Relaxed structures from a DFT study of F on O's site in BeO (P63mc)

They can include metastable forms and reference structures, such as a clean host or a free molecule. Learned potentials proposed many of the starting structures, and made any amorphous part.

A periodic cell (Be112FO111, charge -1), relaxed in DD-r2SCAN (33.8% exact exchange):
224
Lattice="-1.3347 -11.5586 4.3327 -9.3427 -6.9352 -4.3327 9.3427 2.3117 -8.6653" pbc="T T T"
Be 1.334 -3.927 -11.399
O -0.015 -7.737 -11.347
O -1.327 -5.399 -11.347
O 2.728 -3.044 -11.314
O 1.334 -5.555 -11.223
Be -0.014 -6.203 -10.769
O -1.353 -13.085 -9.188
O -0.002 -10.789 -9.195
O -1.341 -8.486 -9.187
O 1.332 -8.482 -9.184
O -2.669 -6.169 -9.193
O 4.014 -3.859 -9.173
O 5.343 -1.54 -9.193
O -0.021 -6.186 -9.148
O 2.691 -6.185 -9.148
O 1.334 -3.862 -9.072
Be -0.001 -12.344 -8.666
Be -1.337 -10.026 -8.663
Be 1.333 -10.024 -8.663
Be -2.671 -7.708 -8.663
Be -3.996 -5.394 -8.675
Be 1.335 -5.37 -8.665
Be 0.03 -3.104 -8.673
Be 2.638 -3.103 -8.673
Be 5.334 -3.082 -8.659
Be 4.004 -0.775 -8.669
Be 6.678 -0.768 -8.665
Be 8.046 1.55 -8.657
Be -1.279 -14.715 -8.626
Be -0.005 -7.714 -8.647
Be 2.67 -7.713 -8.647
Be -1.335 -5.396 -8.647
Be 4.006 -5.394 -8.647
O -1.395 -14.602 -6.981
O -2.678 -12.316 -7.018
O -0.001 -12.328 -7.021
O 2.677 -12.318 -7.019
O -4.01 -10.01 -7.025
O -1.338 -10.019 -7.025
O 1.335 -10.021 -7.025
O 4.01 -10.018 -7.026
O -5.345 -7.701 -7.039
O -2.674 -7.706 -7.026
O -0.004 -7.717 -7.013
O 2.669 -7.717 -7.013
O 5.328 -7.706 -7.035
O -3.994 -5.394 -7.036
O -1.338 -5.396 -7.011
O 1.334 -5.412 -6.996
O 4.007 -5.394 -7.012
O 6.667 -5.388 -7.034
O -0.013 -3.078 -7.005
O 2.681 -3.078 -7.004
O 5.342 -3.081 -7.022
O 8.005 -3.095 -7.027
O 4.01 -0.772 -7.036
O 6.674 -0.774 -7.026
Be -2.662 -15.411 -6.472
Be -4.001 -13.101 -6.499
Be -1.336 -13.102 -6.478
Be 1.335 -13.102 -6.478
Be -5.345 -10.781 -6.498
Be -2.676 -10.787 -6.497
Be -0.001 -10.796 -6.5
Be 2.674 -10.789 -6.498
Be -4.015 -8.47 -6.497
Be -1.341 -8.48 -6.497
Be 1.334 -8.482 -6.495
Be 4.007 -8.478 -6.496
Be -5.342 -6.156 -6.53
Be -2.671 -6.163 -6.495
Be 0.002 -6.167 -6.493
Be 2.667 -6.167 -6.493
Be 5.338 -6.164 -6.495
Be -1.334 -3.851 -6.493
Be 1.334 -3.855 -6.514
Be 6.67 -3.857 -6.494
Be 4.002 -3.85 -6.492
Be 8.004 -1.557 -6.493
Be 2.675 -1.546 -6.509
Be 5.341 -1.542 -6.5
Be 6.683 0.771 -6.499
O -5.34 -15.411 -4.867
O -6.672 -13.096 -4.865
O -4.007 -13.102 -4.862
O -5.343 -10.788 -4.863
O -2.677 -10.783 -4.861
O -0.001 -10.783 -4.862
O 2.677 -10.783 -4.861
O 5.354 -10.785 -4.861
O -6.691 -8.479 -4.852
O -4.021 -8.468 -4.863
O -1.344 -8.474 -4.863
O 1.337 -8.475 -4.861
O 4.017 -8.476 -4.863
O 6.703 -8.477 -4.886
O -5.37 -6.163 -4.886
O -2.682 -6.162 -4.861
O -0.006 -6.163 -4.856
O 2.672 -6.165 -4.854
O 5.34 -6.167 -4.858
O -1.338 -3.853 -4.853
O 4.005 -3.853 -4.852
O 6.668 -3.852 -4.857
O 1.334 -3.85 -4.856
O 2.673 -1.538 -4.872
O 5.338 -1.543 -4.862
O -2.68 -15.42 -4.841
O -1.336 -13.09 -4.845
O 1.336 -13.089 -4.845
Be -6.671 -14.635 -4.34
Be -4 -14.644 -4.328
Be -5.337 -12.328 -4.334
Be -2.669 -12.333 -4.336
Be 0 -12.334 -4.333
Be -6.679 -10.013 -4.323
Be -4.015 -10.01 -4.338
Be -1.339 -10.016 -4.342
Be 1.338 -10.018 -4.341
Be 4.02 -10.016 -4.338
Be -5.379 -7.695 -4.325
Be -2.686 -7.701 -4.338
Be -0.003 -7.702 -4.342
Be 2.68 -7.704 -4.338
Be 5.365 -7.707 -4.334
Be -6.73 -5.466 -4.294
Be -4.031 -5.394 -4.334
Be -1.343 -5.393 -4.331
Be 1.334 -5.39 -4.335
Be 4.008 -5.395 -4.33
Be 6.681 -5.4 -4.323
Be -2.674 -3.086 -4.329
Be 0 -3.081 -4.332
Be 2.667 -3.08 -4.332
Be 5.338 -3.083 -4.329
Be 4.005 -0.769 -4.344
Be -8.01 -7.708 -4.164
O -6.669 -14.635 -2.703
O -4.008 -14.643 -2.691
O -8.01 -12.34 -2.693
O -5.336 -12.336 -2.697
O -2.676 -12.331 -2.703
O 0 -12.328 -2.695
O -6.663 -10.048 -2.684
O -4.012 -10.014 -2.705
O -1.339 -10.014 -2.708
O 1.339 -10.014 -2.707
O 4.014 -10.015 -2.706
O -5.348 -7.709 -2.682
O -2.678 -7.7 -2.706
O -0.001 -7.697 -2.714
O 2.675 -7.701 -2.706
O 5.336 -7.708 -2.696
O -4.001 -5.396 -2.696
O -1.335 -5.39 -2.694
O 1.335 -5.388 -2.694
O 4.003 -5.389 -2.693
O -2.667 -3.081 -2.693
O 0.003 -3.07 -2.692
O 2.663 -3.069 -2.692
O 1.333 -0.746 -2.739
Be -7.999 -15.42 -2.172
Be -5.34 -15.412 -2.166
Be -9.344 -13.114 -2.165
Be -6.673 -13.104 -2.163
Be -4.005 -13.105 -2.168
Be -1.341 -13.105 -2.176
Be -8.011 -10.797 -2.158
Be -5.338 -10.8 -2.164
Be -2.684 -10.792 -2.194
Be 0 -10.788 -2.191
Be 2.685 -10.792 -2.194
Be -4.013 -8.472 -2.169
Be -1.34 -8.462 -2.195
Be 1.337 -8.462 -2.195
Be 4.01 -8.474 -2.173
Be -2.675 -6.159 -2.169
Be 0 -6.158 -2.17
Be 2.671 -6.16 -2.17
Be -4.007 -3.854 -2.165
Be -1.332 -3.846 -2.164
Be 1.334 -3.844 -2.161
Be 0.012 -1.519 -2.153
Be 2.655 -1.518 -2.153
Be -6.661 -8.514 -2.104
Be -5.347 -6.163 -2.139
F -9.342 -17.198 -1.142
O -2.694 -10.797 -0.574
O -0.001 -10.779 -0.557
O 2.693 -10.795 -0.575
O -1.339 -8.452 -0.574
O 1.339 -8.452 -0.575
O -7.991 -15.396 -0.523
O -5.34 -15.413 -0.529
O -6.67 -13.098 -0.527
O -4.005 -13.105 -0.53
O -1.339 -13.098 -0.539
O -5.34 -10.797 -0.526
O -4 -8.478 -0.53
O -2.67 -6.16 -0.531
O 0 -6.161 -0.533
O -1.333 -3.853 -0.528
O 1.333 -3.856 -0.523
O 0.016 -1.545 -0.519
Be -1.382 -9.993 -0.097
Be 1.38 -9.992 -0.098
Be -6.682 -14.647 0.009
Be -5.339 -12.334 0.003
Be -2.673 -12.33 -0.011
Be -0.001 -12.342 -0.042
Be -4.012 -10.018 -0.008
Be -2.673 -7.699 -0.006
Be -0.001 -7.705 -0.016
Be -1.336 -5.394 0.001
Be 1.334 -5.394 0.003
Be 0.002 -3.079 0.011
O -1.415 -9.986 1.48
O 1.413 -9.985 1.479
O -2.666 -12.327 1.627
O -0.001 -7.721 1.624
Be -0.001 -10.711 1.786
Be -2.668 -10.781 2.136
Be -3.996 -13.098 2.169
Be -1.346 -8.485 2.162

A periodic cell (Be112FO111, charge +1), relaxed in r2SCAN:
224
Lattice="-1.3454 -11.6516 4.3706 -9.4179 -6.9909 -4.3706 9.4179 2.3303 -8.7412" pbc="T T T"
O -0.001 -7.767 -11.46
O -1.346 -5.438 -11.46
O 1.347 -5.437 -11.459
O 2.692 -3.109 -11.462
Be -0.005 -6.216 -10.926
Be 1.334 -3.888 -10.935
O -1.347 -13.205 -9.274
O -0.002 -10.875 -9.275
O -1.346 -8.544 -9.275
O 1.343 -8.545 -9.276
O -2.691 -6.215 -9.275
O 0.003 -6.212 -9.274
O 2.695 -6.21 -9.274
O 1.351 -3.882 -9.274
F 4.035 -3.884 -9.268
O 5.38 -1.56 -9.274
Be -1.35 -14.758 -8.742
Be -0.004 -12.426 -8.742
Be -1.345 -10.097 -8.738
Be 1.343 -10.101 -8.74
Be -2.69 -7.767 -8.739
Be -0.003 -7.769 -8.739
Be 2.681 -7.791 -8.738
Be 4.035 -5.594 -8.686
Be -4.037 -5.437 -8.74
Be -1.349 -5.439 -8.739
Be 1.335 -5.443 -8.731
Be 2.555 -3.029 -8.686
Be 5.516 -3.029 -8.686
Be 6.741 -0.758 -8.738
O -1.344 -14.76 -7.088
O -2.691 -12.429 -7.089
O 0.001 -12.43 -7.088
O 2.69 -12.431 -7.088
O -4.037 -10.099 -7.091
O -1.346 -10.099 -7.09
O 1.345 -10.099 -7.089
O 4.035 -10.098 -7.089
O -5.382 -7.768 -7.087
O -2.691 -7.769 -7.09
O -0.001 -7.768 -7.09
O 2.69 -7.767 -7.091
O 5.381 -7.767 -7.091
O -4.037 -5.438 -7.087
O -1.346 -5.438 -7.09
O 1.345 -5.438 -7.088
O 4.035 -5.438 -7.099
O 6.726 -5.437 -7.088
O 0 -3.108 -7.091
O 2.69 -3.107 -7.099
O 5.381 -3.107 -7.099
O 8.071 -3.108 -7.091
O 4.036 -0.777 -7.088
O 6.725 -0.777 -7.091
Be -2.695 -15.536 -6.557
Be -4.038 -13.205 -6.554
Be -1.349 -13.204 -6.556
Be 1.343 -13.194 -6.564
Be -5.382 -10.876 -6.554
Be -2.691 -10.875 -6.555
Be -0.002 -10.872 -6.557
Be 2.69 -10.871 -6.555
Be -4.035 -8.547 -6.56
Be -1.346 -8.546 -6.555
Be 1.341 -8.547 -6.553
Be 4.035 -8.547 -6.552
Be -5.382 -6.214 -6.562
Be -2.69 -6.216 -6.56
Be -0.006 -6.218 -6.552
Be -1.35 -3.885 -6.554
Be 8.074 -1.552 -6.552
Be 6.726 0.781 -6.553
Be 2.677 -6.222 -6.541
Be 5.393 -6.222 -6.542
Be 1.331 -3.891 -6.542
Be 4.035 -3.884 -6.546
Be 6.739 -3.891 -6.542
Be 2.69 -1.539 -6.542
Be 5.381 -1.539 -6.542
O -5.383 -15.536 -4.904
O -2.693 -15.536 -4.905
O -6.727 -13.205 -4.905
O -4.037 -13.205 -4.904
O -1.345 -13.206 -4.903
O 1.346 -13.212 -4.903
O -5.382 -10.875 -4.904
O -2.691 -10.875 -4.904
O -0.001 -10.873 -4.905
O 2.69 -10.879 -4.903
O 5.381 -10.873 -4.905
O -6.729 -8.546 -4.906
O -4.036 -8.546 -4.906
O -1.346 -8.544 -4.904
O 1.345 -8.545 -4.904
O 4.035 -8.545 -4.905
O 6.726 -8.544 -4.904
O -5.382 -6.214 -4.895
O -2.69 -6.214 -4.906
O 0 -6.214 -4.904
O 2.691 -6.214 -4.905
O 5.38 -6.214 -4.905
O -1.346 -3.884 -4.904
O 1.345 -3.884 -4.905
O 4.035 -3.884 -4.913
O 6.726 -3.884 -4.905
O 2.691 -1.554 -4.904
O 5.38 -1.554 -4.904
Be -6.728 -14.758 -4.371
Be -4.041 -14.758 -4.37
Be -1.37 -14.755 -4.367
Be -5.383 -12.43 -4.37
Be -2.696 -12.427 -4.369
Be -0.016 -12.409 -4.367
Be 2.69 -12.417 -4.36
Be -6.728 -10.103 -4.373
Be -4.036 -10.103 -4.372
Be -1.348 -10.095 -4.37
Be 1.345 -10.095 -4.368
Be 4.035 -10.095 -4.367
Be 6.728 -10.095 -4.37
Be -8.076 -7.77 -4.375
Be -5.382 -7.785 -4.399
Be -2.688 -7.769 -4.375
Be 0 -7.768 -4.369
Be 2.69 -7.77 -4.366
Be 5.38 -7.77 -4.367
Be -4.023 -5.429 -4.399
Be -1.342 -5.436 -4.372
Be 1.344 -5.439 -4.365
Be 4.035 -5.439 -4.365
Be 6.727 -5.438 -4.366
Be -0.002 -3.106 -4.368
Be 2.689 -3.107 -4.366
Be 5.382 -3.107 -4.366
Be 4.035 -0.775 -4.366
O -8.073 -17.089 -2.717
O -6.728 -14.758 -2.719
O -4.036 -14.758 -2.72
O -8.073 -12.428 -2.719
O -5.382 -12.427 -2.719
O -2.691 -12.428 -2.719
O 0.001 -12.429 -2.72
O -6.727 -10.096 -2.718
O -4.037 -10.096 -2.718
O -1.346 -10.097 -2.719
O 1.345 -10.098 -2.719
O 4.035 -10.098 -2.719
O -5.382 -7.765 -2.721
O -2.694 -7.767 -2.717
O -0.001 -7.768 -2.719
O 2.69 -7.768 -2.719
O 5.381 -7.768 -2.719
O -4.039 -5.439 -2.721
O -1.349 -5.438 -2.718
O 1.344 -5.438 -2.719
O 4.036 -5.437 -2.72
O -2.693 -3.109 -2.718
O -0.001 -3.108 -2.719
O 2.69 -3.108 -2.721
O 1.344 -0.778 -2.719
Be -5.382 -6.214 -2.407
Be -8.072 -15.533 -2.19
Be -5.382 -15.532 -2.19
Be -9.415 -13.206 -2.183
Be -6.727 -13.205 -2.186
Be -4.037 -13.205 -2.185
Be -1.349 -13.204 -2.182
Be -8.075 -10.878 -2.187
Be -5.382 -10.878 -2.187
Be -2.689 -10.877 -2.187
Be 0 -10.871 -2.182
Be 2.69 -10.868 -2.181
Be -6.737 -8.552 -2.194
Be -4.028 -8.552 -2.194
Be -1.342 -8.546 -2.185
Be 1.346 -8.544 -2.184
Be 4.035 -8.543 -2.183
Be -2.681 -6.219 -2.194
Be 0.003 -6.216 -2.186
Be 2.691 -6.215 -2.183
Be -4.036 -3.873 -2.194
Be -1.344 -3.883 -2.186
Be 1.345 -3.885 -2.184
Be -0.001 -1.554 -2.185
Be 2.688 -1.556 -2.189
O -9.421 -17.866 -0.535
O -8.074 -15.534 -0.535
O -5.381 -15.534 -0.535
O -6.728 -13.205 -0.533
O -4.036 -13.205 -0.533
O -1.345 -13.206 -0.534
O -5.382 -10.874 -0.532
O -2.69 -10.875 -0.535
O -0.001 -10.875 -0.533
O 2.69 -10.875 -0.532
O -4.042 -8.54 -0.533
O -1.35 -8.543 -0.533
O 1.344 -8.545 -0.533
O -2.698 -6.212 -0.533
O 0 -6.215 -0.534
O -1.347 -3.884 -0.532
O 1.345 -3.884 -0.533
O -0.001 -1.553 -0.533
Be -8.088 -17.081 -0.028
Be -6.728 -14.755 -0.004
Be -4.034 -14.756 -0.002
Be -5.382 -12.433 0.001
Be -2.69 -12.432 0.001
Be -0.003 -12.428 0.002
Be -4.028 -10.121 0.003
Be -1.344 -10.1 0.001
Be 1.345 -10.097 0.001
Be -2.682 -7.774 0.01
Be 0.002 -7.769 0.001
Be -1.322 -5.434 0.003
Be 1.349 -5.438 0
Be 0.003 -3.106 0.001
O -2.692 -12.429 1.651
O -1.347 -10.098 1.651
O -0.001 -7.768 1.651
Be -4.036 -13.202 2.184
Be -2.689 -10.878 2.188
Be -0.002 -10.877 2.181
Be -1.341 -8.548 2.188

A periodic cell (Be112FO111, charge -1), relaxed in r2SCAN:
224
Lattice="-1.3454 -11.6516 4.3706 -9.4179 -6.9909 -4.3706 9.4179 2.3303 -8.7412" pbc="T T T"
Be 1.344 -3.956 -11.507
O -0.015 -7.799 -11.448
O -1.338 -5.443 -11.446
O 2.751 -3.068 -11.412
O 1.344 -5.598 -11.323
Be -0.013 -6.252 -10.864
O -1.364 -13.192 -9.269
O -0.002 -10.877 -9.275
O -1.351 -8.554 -9.268
O 1.343 -8.55 -9.265
O -2.69 -6.219 -9.274
O 4.047 -3.891 -9.253
O 5.386 -1.553 -9.274
O -0.021 -6.235 -9.228
O 2.712 -6.234 -9.229
O 1.345 -3.893 -9.15
Be -4.028 -5.438 -8.751
Be -1.292 -14.833 -8.699
Be -0.001 -12.445 -8.742
Be -1.348 -10.107 -8.738
Be 1.344 -10.105 -8.739
Be -2.692 -7.77 -8.739
Be -0.005 -7.776 -8.722
Be 2.691 -7.775 -8.723
Be -1.346 -5.439 -8.722
Be 1.345 -5.412 -8.74
Be 4.038 -5.437 -8.723
Be 0.031 -3.129 -8.748
Be 2.659 -3.128 -8.748
Be 5.377 -3.107 -8.735
Be 4.035 -0.781 -8.744
Be 6.732 -0.774 -8.74
Be 8.11 1.563 -8.732
O -2.7 -12.415 -7.08
O -0.001 -12.428 -7.083
O 2.699 -12.417 -7.081
O -4.042 -10.091 -7.087
O -1.349 -10.1 -7.087
O 1.346 -10.102 -7.087
O 4.042 -10.098 -7.088
O -5.388 -7.763 -7.101
O -2.695 -7.768 -7.088
O -0.004 -7.779 -7.075
O 2.69 -7.778 -7.076
O 5.371 -7.767 -7.097
O 1.345 -5.455 -7.057
O -4.027 -5.437 -7.098
O -1.349 -5.439 -7.073
O 4.039 -5.437 -7.073
O 6.721 -5.431 -7.095
O -0.014 -3.103 -7.066
O 2.703 -3.102 -7.065
O 5.385 -3.105 -7.083
O 8.069 -3.119 -7.089
O 4.043 -0.778 -7.098
O 6.728 -0.78 -7.088
O -1.408 -14.719 -7.041
Be -4.033 -13.206 -6.556
Be -5.387 -10.868 -6.554
Be -2.697 -10.874 -6.554
Be -0.001 -10.883 -6.557
Be 2.696 -10.876 -6.555
Be 1.345 -8.55 -6.551
Be -4.047 -8.538 -6.554
Be -1.351 -8.548 -6.554
Be 4.039 -8.547 -6.553
Be -5.384 -6.205 -6.587
Be -2.692 -6.213 -6.552
Be 5.381 -6.214 -6.552
Be 1.345 -3.885 -6.571
Be 6.724 -3.888 -6.55
Be 2.696 -1.559 -6.566
Be 5.384 -1.555 -6.556
Be 6.737 0.778 -6.556
Be -2.684 -15.535 -6.527
Be -1.347 -13.207 -6.534
Be 1.345 -13.207 -6.534
Be 0.002 -6.216 -6.55
Be 2.688 -6.216 -6.549
Be -1.345 -3.882 -6.549
Be 4.035 -3.88 -6.549
Be 8.068 -1.569 -6.55
O -5.383 -15.535 -4.91
O -2.701 -15.544 -4.883
O -6.726 -13.201 -4.908
O -4.039 -13.207 -4.905
O -1.347 -13.195 -4.887
O 1.346 -13.194 -4.887
O -5.386 -10.874 -4.906
O -2.698 -10.869 -4.904
O -0.001 -10.87 -4.905
O 2.698 -10.87 -4.904
O 5.397 -10.872 -4.904
O -6.746 -8.546 -4.896
O -4.054 -8.537 -4.906
O -1.354 -8.542 -4.906
O 1.348 -8.543 -4.904
O 4.049 -8.544 -4.906
O 6.755 -8.545 -4.929
O -5.411 -6.212 -4.929
O -2.703 -6.212 -4.904
O -0.006 -6.213 -4.898
O 2.693 -6.214 -4.897
O 5.383 -6.216 -4.901
O -1.349 -3.884 -4.895
O 1.344 -3.881 -4.899
O 4.037 -3.884 -4.894
O 6.722 -3.883 -4.9
O 2.694 -1.551 -4.915
O 5.381 -1.555 -4.905
Be -6.724 -14.753 -4.378
Be -4.032 -14.762 -4.366
Be -5.38 -12.427 -4.372
Be -2.69 -12.433 -4.374
Be 0 -12.433 -4.37
Be -6.733 -10.093 -4.36
Be -4.047 -10.09 -4.375
Be -1.35 -10.097 -4.38
Be 1.349 -10.098 -4.379
Be 4.052 -10.096 -4.376
Be -5.422 -7.756 -4.362
Be -2.708 -7.763 -4.376
Be -0.003 -7.764 -4.38
Be 2.701 -7.766 -4.375
Be 5.407 -7.769 -4.371
Be -4.062 -5.438 -4.371
Be -1.354 -5.436 -4.368
Be 1.345 -5.433 -4.372
Be 4.04 -5.439 -4.367
Be 6.735 -5.444 -4.361
Be -2.695 -3.111 -4.367
Be 0 -3.106 -4.37
Be 2.689 -3.105 -4.37
Be 5.381 -3.108 -4.366
Be 4.037 -0.775 -4.382
Be -6.782 -5.51 -4.329
Be -8.074 -7.768 -4.202
O 1.344 -0.754 -2.765
O -6.722 -14.752 -2.727
O -4.04 -14.76 -2.715
O -8.074 -12.439 -2.717
O -5.379 -12.435 -2.721
O -2.698 -12.43 -2.727
O 0 -12.427 -2.719
O -6.717 -10.128 -2.708
O -4.044 -10.095 -2.729
O -1.349 -10.095 -2.732
O 1.349 -10.095 -2.732
O 4.047 -10.096 -2.73
O -5.391 -7.771 -2.706
O -2.699 -7.762 -2.73
O -0.001 -7.759 -2.737
O 2.696 -7.763 -2.73
O 5.378 -7.77 -2.72
O -4.033 -5.439 -2.719
O -1.345 -5.433 -2.718
O 1.345 -5.432 -2.718
O 4.035 -5.433 -2.717
O -2.689 -3.105 -2.717
O 0.003 -3.095 -2.715
O 2.685 -3.094 -2.716
Be -8.063 -15.544 -2.191
Be -5.383 -15.535 -2.185
Be -9.419 -13.219 -2.183
Be -6.726 -13.209 -2.182
Be -4.038 -13.21 -2.186
Be -1.352 -13.211 -2.195
Be -8.075 -10.884 -2.176
Be -5.381 -10.886 -2.183
Be -2.706 -10.879 -2.212
Be 0 -10.875 -2.21
Be 2.707 -10.879 -2.213
Be -4.045 -8.54 -2.188
Be -1.351 -8.53 -2.213
Be 1.347 -8.531 -2.214
Be 4.042 -8.542 -2.192
Be -5.389 -6.212 -2.156
Be -2.696 -6.209 -2.188
Be 0 -6.208 -2.189
Be 2.692 -6.209 -2.188
Be -4.039 -3.885 -2.184
Be -1.343 -3.877 -2.182
Be 1.345 -3.875 -2.18
Be 0.012 -1.532 -2.172
Be 2.677 -1.531 -2.173
Be -6.715 -8.581 -2.123
F -9.417 -17.349 -1.15
O -2.716 -10.884 -0.579
O -0.001 -10.866 -0.562
O 2.715 -10.882 -0.58
O -1.35 -8.52 -0.579
O 1.349 -8.52 -0.58
O -8.056 -15.521 -0.529
O -5.383 -15.537 -0.533
O -6.724 -13.203 -0.532
O -4.038 -13.21 -0.535
O -1.351 -13.204 -0.544
O -5.383 -10.883 -0.531
O -4.032 -8.546 -0.535
O -2.691 -6.209 -0.536
O 0 -6.211 -0.538
O -1.344 -3.884 -0.533
O 1.344 -3.887 -0.528
O 0.017 -1.556 -0.525
Be -1.393 -10.073 -0.096
Be 1.391 -10.072 -0.097
Be -6.736 -14.765 0.009
Be -5.382 -12.433 0.003
Be -2.694 -12.429 -0.011
Be -0.001 -12.442 -0.043
Be -4.045 -10.099 -0.008
Be -2.694 -7.761 -0.006
Be -0.001 -7.766 -0.016
Be -1.347 -5.437 0.001
Be 1.345 -5.437 0.003
Be 0.003 -3.103 0.012
O -1.426 -10.066 1.494
O 1.424 -10.065 1.493
O -2.687 -12.426 1.641
O -0.001 -7.782 1.638
Be -0.001 -10.8 1.801
Be -4.028 -13.203 2.189
Be -2.69 -10.868 2.155
Be -1.357 -8.554 2.18
